Relaxed point defects in Ta3Li11O12F2 (P1)

Each is one defect in a periodic cell, named by the atoms that it adds and removes. Nearby atoms may have rearranged, and its site needn't be the most stable one. Unless it was free, the lattice is the bulk crystal's, which may come from another functional.

One interstitial H atom (F8HLi44O48Ta12, charge +1), loosely relaxed in r2SCAN+rVV10:
113
Lattice="5.9219 -2.6812 -6.6969 -7.3755 -6.401 0.0311 -2.9273 10.1156 -6.6799" pbc="T T T"
O -1.386 3.093 -12.765
Li 1.554 5.156 -12.29
O -2.964 0.661 -11.99
O 1.605 7.207 -11.992
Ta -0.042 2.825 -11.473
Li -2.945 2.758 -11.348
F 3.039 4.737 -10.984
O 0.09 4.639 -10.875
F -2.976 4.722 -10.934
Li -1.553 0.188 -10.659
Li -0.067 6.598 -10.614
Li -4.333 0.339 -10.487
O -1.356 2.341 -10.008
O 1.343 2.332 -9.975
O -7.26 2.365 -10.003
O -4.555 2.368 -9.99
Li 1.844 4.614 -9.616
Li 0.051 -1.925 -9.529
Li -4.448 4.52 -9.514
Li -1.814 4.509 -9.503
Li -2.937 -1.927 -9.442
F -2.922 -0.013 -9.076
F 2.958 -0.02 -9.09
F -1.475 6.381 -9.085
O 0.027 -0.004 -9.019
O -5.841 0.068 -8.994
H 0.107 4.351 -9.049
Li -2.939 2.009 -8.69
Li 2.956 2.005 -8.726
Li -1.473 8.418 -8.721
Ta -0.056 1.772 -8.559
Ta -1.538 -4.532 -8.527
Ta -5.96 1.883 -8.515
O -1.373 -2.486 -8.054
O 0.037 4.013 -8.136
O -4.451 -2.31 -8.038
O 1.456 -2.33 -8.039
O -5.805 3.925 -8.019
O -2.994 4.099 -8.031
Li 4.361 -0.392 -7.762
Li -1.573 -0.427 -7.715
Li -5.975 6.027 -7.719
Li -0.103 6.107 -7.699
Li 1.685 -0.371 -7.578
Li -4.248 -0.299 -7.56
Li -2.785 6.099 -7.57
O -2.921 -4.725 -7.272
O -7.337 1.679 -7.253
O -1.418 1.695 -7.274
O -0.033 -4.641 -7.193
O -4.454 1.775 -7.165
O 1.427 1.81 -7.213
O -2.975 8.169 -7.191
Li -2.864 -2.705 -6.679
Ta 0.194 -2.679 -6.678
Li 2.996 -2.716 -6.677
Ta -10.132 3.734 -6.664
Li -7.338 3.691 -6.66
Ta -4.243 3.733 -6.668
Li -1.469 3.705 -6.686
Ta -5.64 -2.67 -6.612
O -1.5 -7.15 -6.118
O -5.902 -0.755 -6.113
O -0.015 -0.758 -6.131
O -2.887 -0.659 -6.113
O 3.003 -0.663 -6.129
O -4.447 5.655 -6.084
O -1.413 5.743 -6.13
Li -4.304 -5.064 -5.782
Li 1.562 -5.03 -5.813
Li -8.761 1.367 -5.778
Li -2.834 1.367 -5.806
Li -1.436 -4.98 -5.592
Li -5.838 1.427 -5.574
Li 0.046 1.438 -5.611
O 0.116 3.501 -5.402
O -4.42 -3.071 -5.291
O 1.431 -3.093 -5.313
O -1.374 -2.908 -5.304
O -2.99 3.332 -5.307
O -5.801 3.503 -5.271
Ta -3.02 -7.294 -4.798
Ta -7.437 -0.881 -4.797
Ta -1.536 -0.881 -4.805
Li 1.467 -0.938 -4.666
Li -2.928 5.427 -4.68
Li -4.415 -0.907 -4.625
O -1.432 0.951 -4.351
O -2.926 -5.458 -4.332
O -7.326 0.943 -4.329
F 1.471 1.023 -4.266
F -4.429 1.005 -4.226
Li -2.991 -3.529 -3.915
Li -1.571 2.864 -3.936
Li 0.012 -3.408 -3.811
Li -4.358 2.93 -3.807
Li -5.863 -3.457 -3.747
O -8.748 -1.351 -3.335
O -6.054 -1.378 -3.325
O -0.154 -1.356 -3.327
O -2.854 -1.335 -3.333
Li 0.019 0.801 -2.858
Li -4.542 -5.64 -2.761
Li -3.053 0.741 -2.755
F -4.428 -3.724 -2.383
O -7.365 -3.656 -2.336
O -1.469 -3.646 -2.337
Li -4.44 -1.714 -2.009
Ta -1.563 -1.836 -1.839
O -1.395 0.206 -1.364
O -5.939 -6.019 -1.335
Li -5.745 -4.032 -0.877
O -2.922 -2.047 -0.558

One interstitial H atom (F8HLi44O48Ta12, charge -1), loosely relaxed in r2SCAN+rVV10:
113
Lattice="5.9219 -2.6812 -6.6969 -7.3755 -6.401 0.0311 -2.9273 10.1156 -6.6799" pbc="T T T"
Li 1.708 5.073 -12.317
O -2.954 0.664 -11.994
O 1.623 7.227 -12.017
Ta -0.196 2.957 -11.444
Li -3.015 2.827 -11.249
H -1.591 3.928 -11.077
O 0.38 4.724 -11.089
F 3.102 4.731 -10.942
F -3.283 4.88 -10.849
Li -1.501 0.223 -10.659
Li 0.017 6.559 -10.666
Li -4.345 0.28 -10.464
O -1.362 2.132 -9.96
O -7.262 2.347 -10.005
O -4.56 2.358 -10.001
O 1.323 2.358 -9.991
Li 1.571 4.509 -9.56
Li 0.058 -1.89 -9.524
Li -4.46 4.537 -9.463
Li -3.003 -1.923 -9.436
Li -1.69 4.502 -9.369
F 2.993 -0.006 -9.095
F -1.465 6.367 -9.09
F -2.922 -0.033 -9.044
O -5.829 0.061 -8.996
O 0.123 0.005 -8.949
Li 2.963 2.015 -8.715
Li -1.45 8.402 -8.709
Li -2.918 2.013 -8.629
Ta -1.525 -4.523 -8.528
Ta -0.032 1.829 -8.545
Ta -5.93 1.873 -8.493
O -5.784 3.905 -8.056
O -1.363 -2.481 -8.04
O -4.438 -2.318 -8.021
O 1.459 -2.325 -8.031
O 0.101 3.905 -8.046
O -2.992 4.069 -8.011
Li 4.365 -0.38 -7.755
Li -0.062 6.01 -7.766
Li -1.53 -0.386 -7.731
Li -5.928 6.03 -7.741
Li -4.248 -0.316 -7.576
Li 1.658 -0.333 -7.596
Li -2.808 6.07 -7.555
O -2.9 -4.723 -7.257
O -7.338 1.673 -7.262
O -0.021 -4.633 -7.187
O -1.394 1.659 -7.233
O -4.457 1.76 -7.158
O 1.483 1.763 -7.168
O -2.966 8.19 -7.195
Ta -5.712 -2.675 -6.676
Li -2.913 -2.693 -6.67
Ta 0.197 -2.671 -6.673
Li 3.009 -2.7 -6.69
Li -7.293 3.733 -6.683
Li -1.45 3.669 -6.686
Ta -10.11 3.764 -6.655
Ta -4.272 3.799 -6.608
O -7.176 5.7 -6.33
O -1.491 -7.127 -6.094
O -5.921 -0.757 -6.107
O -0.008 -0.758 -6.111
O 3.001 -0.679 -6.14
O -2.894 -0.646 -6.118
O -4.412 5.673 -6.137
O -1.405 5.75 -6.131
Li 1.64 -5.011 -5.912
Li -4.36 -5.044 -5.793
Li -8.721 1.379 -5.778
Li -2.847 1.39 -5.826
Li -1.517 -4.936 -5.59
Li -5.832 1.443 -5.572
Li 0.036 1.441 -5.615
O -4.469 -3.056 -5.298
O 1.428 -3.103 -5.308
O -1.395 -2.879 -5.315
O -2.993 3.332 -5.288
O -5.806 3.503 -5.291
O 0.104 3.502 -5.302
Ta -3.044 -7.286 -4.78
Ta -7.447 -0.878 -4.792
Ta -1.55 -0.866 -4.81
Li 1.459 -0.952 -4.651
Li -4.436 -0.945 -4.66
Li -3.009 5.46 -4.633
O -3.014 -5.452 -4.323
O -7.312 0.95 -4.322
O -1.435 0.961 -4.342
F 1.45 1.006 -4.255
F -4.429 1.004 -4.222
Li -1.559 2.886 -3.958
Li -3.059 -3.513 -3.935
Li -5.866 -3.43 -3.797
Li -0.011 -3.428 -3.799
Li -4.402 2.991 -3.802
O -6.047 -1.352 -3.305
O -8.747 -1.342 -3.312
O -2.855 -1.314 -3.344
O -0.151 -1.349 -3.336
Li 0.025 0.812 -2.856
Li -4.526 -5.641 -2.774
Li -3.061 0.771 -2.777
F -4.425 -3.702 -2.438
O -7.346 -3.649 -2.32
O -1.482 -3.619 -2.311
Li -4.431 -1.685 -2.034
Ta -1.549 -1.806 -1.848
O -5.942 -6.019 -1.356
O -1.378 0.236 -1.371
Li -5.68 -4.032 -0.923
O -2.945 -1.983 -0.618

One interstitial H atom (F8HLi44O48Ta12, atomic moments summing to 0.8 μB), loosely relaxed in r2SCAN+rVV10:
113
Lattice="5.9219 -2.6812 -6.6969 -7.3755 -6.401 0.0311 -2.9273 10.1156 -6.6799" pbc="T T T"
O -1.378 3.075 -12.761
Li 1.529 5.111 -12.285
O -2.974 0.646 -11.992
O 1.598 7.203 -11.993
Li -2.912 2.775 -11.37
Ta -0.045 2.78 -11.37
F 3.052 4.747 -10.992
F -3.003 4.747 -10.943
O 0.092 4.627 -10.826
Li -1.568 0.176 -10.651
Li -0.066 6.582 -10.6
Li -4.336 0.337 -10.48
O -7.27 2.363 -9.997
O -4.578 2.368 -9.989
O -1.517 2.398 -9.992
O 1.496 2.367 -9.983
Li 1.86 4.575 -9.622
Li 0.052 -1.912 -9.533
Li -4.458 4.52 -9.506
Li -1.838 4.472 -9.519
Li -2.92 -1.928 -9.43
F -2.927 -0.024 -9.073
O 0.032 0.018 -9.076
F 2.975 -0.034 -9.089
H 0.108 4.4 -9.075
F -1.483 6.376 -9.084
O -5.84 0.067 -8.994
Ta -0.051 1.815 -8.676
Li -2.916 2.018 -8.654
Li 2.961 2.009 -8.721
Li -1.469 8.419 -8.718
Ta -1.531 -4.536 -8.534
Ta -5.953 1.881 -8.498
O 0.054 4.026 -8.155
O -1.363 -2.488 -8.055
O -4.43 -2.301 -8.021
O 1.456 -2.325 -8.037
O -5.814 3.922 -8.019
O -3.009 4.109 -8.029
Li 4.361 -0.393 -7.752
Li -1.54 -0.35 -7.715
Li -0.104 6.104 -7.695
Li -4.25 -0.309 -7.555
Li 1.659 -0.336 -7.583
Li -5.991 6.029 -7.632
Li -2.795 6.088 -7.563
O -2.906 -4.729 -7.267
O -7.345 1.675 -7.251
O -1.387 1.698 -7.281
O -0.028 -4.644 -7.193
O -4.461 1.778 -7.16
O 1.431 1.817 -7.215
O -2.979 8.166 -7.195
Li -2.864 -2.694 -6.684
Ta 0.196 -2.684 -6.678
Li 2.994 -2.715 -6.675
Ta -10.138 3.732 -6.661
Li -1.467 3.665 -6.713
Ta -4.255 3.775 -6.654
Ta -5.646 -2.704 -6.627
Li -7.333 3.735 -6.638
O -1.514 -7.154 -6.12
O -5.905 -0.763 -6.116
O -0.014 -0.762 -6.132
O -2.884 -0.654 -6.114
O 2.996 -0.665 -6.127
O -4.454 5.659 -6.109
O -1.41 5.743 -6.133
Li -2.799 1.386 -5.859
Li -4.317 -5.07 -5.784
Li 1.576 -5.075 -5.799
Li -8.769 1.362 -5.769
Li 0.005 1.445 -5.705
Li -1.452 -4.982 -5.601
Li -5.83 1.433 -5.569
O 0.113 3.501 -5.392
O -4.423 -3.072 -5.292
O 1.432 -3.1 -5.311
O -1.375 -2.904 -5.305
O -2.985 3.326 -5.317
O -5.798 3.487 -5.249
Ta -3.031 -7.299 -4.786
Ta -7.432 -0.888 -4.807
Ta -1.535 -0.875 -4.806
Li 1.465 -0.932 -4.664
Li -2.946 5.419 -4.66
Li -4.417 -0.915 -4.637
O -1.428 0.952 -4.351
O -2.937 -5.46 -4.331
O -7.326 0.936 -4.328
F 1.469 1.019 -4.268
F -4.427 0.992 -4.218
Li -1.564 2.865 -3.951
Li -3 -3.533 -3.911
Li -5.869 -3.465 -3.759
Li 0.008 -3.415 -3.813
Li -4.33 2.926 -3.812
O -8.734 -1.354 -3.332
O -6.045 -1.381 -3.325
O -0.155 -1.358 -3.328
O -2.853 -1.335 -3.334
Li 0.024 0.805 -2.865
Li -3.052 0.739 -2.752
Li -4.534 -5.641 -2.745
F -4.427 -3.724 -2.382
O -7.363 -3.66 -2.337
O -1.478 -3.645 -2.344
Li -4.442 -1.717 -2.014
Ta -1.565 -1.841 -1.84
O -1.398 0.204 -1.367
O -5.947 -6.022 -1.334
Li -5.71 -4.038 -0.84
O -2.923 -2.037 -0.557
